Relaxed crystal structures

KCoO2 (I-42d), relaxed in r2SCAN+rVV10:
{"group": "I-42d", "cell": {"a": 5.761, "c": 6.89}, "sites": [["K", "4b", 0, 0, 0.5], ["Co", "4a", 0, 0, 0], ["O", "8d", 0.1287, 0.25, 0.125]]}

KCoO2 (P4/nmm), relaxed in r2SCAN+rVV10:
{"group": "P4/nmm", "origin": 2, "cell": {"a": 3.775, "c": 7.83}, "sites": [["K", "2c", 0.25, 0.25, 0.8417], ["Co", "2c", 0.25, 0.25, 0.4086], ["O", "2b", 0.75, 0.25, 0.5], ["O", "2c", 0.25, 0.25, 0.1877]]}

K2CoO3 (Cmcm), relaxed in r2SCAN+rVV10:
{"group": "Cmcm", "cell": {"a": 11.654, "b": 6.378, "c": 5.67}, "sites": [["K", "8g", 0.1504, 0.2753, 0.25], ["Co", "4c", 0, 0.8236, 0.25], ["O", "4a", 0, 0, 0], ["O", "8g", 0.1285, 0.684, 0.25]]}

K2Co2O5 (C2/m), relaxed in r2SCAN+rVV10:
{"group": "C2/m", "cell": {"a": 11.313, "b": 8.226, "c": 6.159, "beta": 92.25}, "sites": [["K", "4i", 0.409, 0, 0.2656], ["K", "4i", 0.8363, 0, 0.3389], ["Co", "8j", 0.1257, 0.2116, 0.1633], ["O", "8j", 0.1334, 0.3161, 0.4004], ["O", "4i", 0.113, 0, 0.2227], ["O", "4g", 0, 0.2738, 0], ["O", "4e", 0.25, 0.25, 0]]}

K2CoO3 (C2/m), relaxed in r2SCAN+rVV10:
{"group": "C2/m", "cell": {"a": 11.426, "b": 5.664, "c": 6.375, "beta": 91.96}, "sites": [["K", "4i", 0.4285, 0, 0.2526], ["K", "4i", 0.1376, 0, 0.3261], ["Co", "4i", 0.2313, 0, 0.8267], ["O", "4i", 0.3387, 0, 0.6365], ["O", "4i", 0.0884, 0, 0.7255], ["O", "4e", 0.25, 0.25, 0]]}

KCoO2 (P41212), relaxed in r2SCAN+rVV10:
{"group": "P4_12_12", "cell": {"a": 5.389, "c": 8.211}, "sites": [["K", "4a", 0.7326, 0.7326, 0], ["Co", "4a", 0.2871, 0.2871, 0], ["O", "8b", 0.2569, 0.1205, 0.1886]]}

K2CoO3 (C2/m), relaxed in r2SCAN+rVV10:
{"group": "C2/m", "cell": {"a": 12.662, "b": 5.696, "c": 8.974, "beta": 142.23}, "sites": [["K", "4i", 0.7751, 0, 0.2068], ["K", "4i", 0.3902, 0, 0.5844], ["Co", "4i", 0.0634, 0, 0.9425], ["O", "4i", 0.2852, 0, 0.1659], ["O", "4i", 0.9323, 0, 0.6396], ["O", "4g", 0, 0.2402, 0]]}

K2CoO3 (Cm), relaxed in r2SCAN+rVV10:
{"group": "Cm", "cell": {"a": 11.17, "b": 5.6, "c": 6.8, "beta": 99.71}, "sites": [["K", "2a", 0.258, 0, 0.2], ["K", "2a", 0.9481, 0, 0.4155], ["K", "2a", 0.6459, 0, 0.8035], ["K", "2a", 0.3495, 0, 0.7441], ["Co", "2a", -0.007, 0, 0.9211], ["Co", "2a", 0.5537, 0, 0.2387], ["O", "2a", 0.1283, 0, 0.8201], ["O", "2a", 0.8633, 0, 0.7423], ["O", "2a", 0.7107, 0, 0.2586], ["O", "2a", 0.4854, 0, 0.4529], ["O", "4b", -0.0103, 0.254, 0.0824]]}

KCoS2 (C2/c), relaxed in r2SCAN+rVV10:
{"group": "C2/c", "cell": {"a": 6.882, "b": 11.035, "c": 5.275, "beta": 113.04}, "sites": [["K", "4e", 0, 0.3595, 0.25], ["Co", "4e", 0, 0.9975, 0.25], ["S", "8f", 0.1947, 0.1105, 0.1033]]}
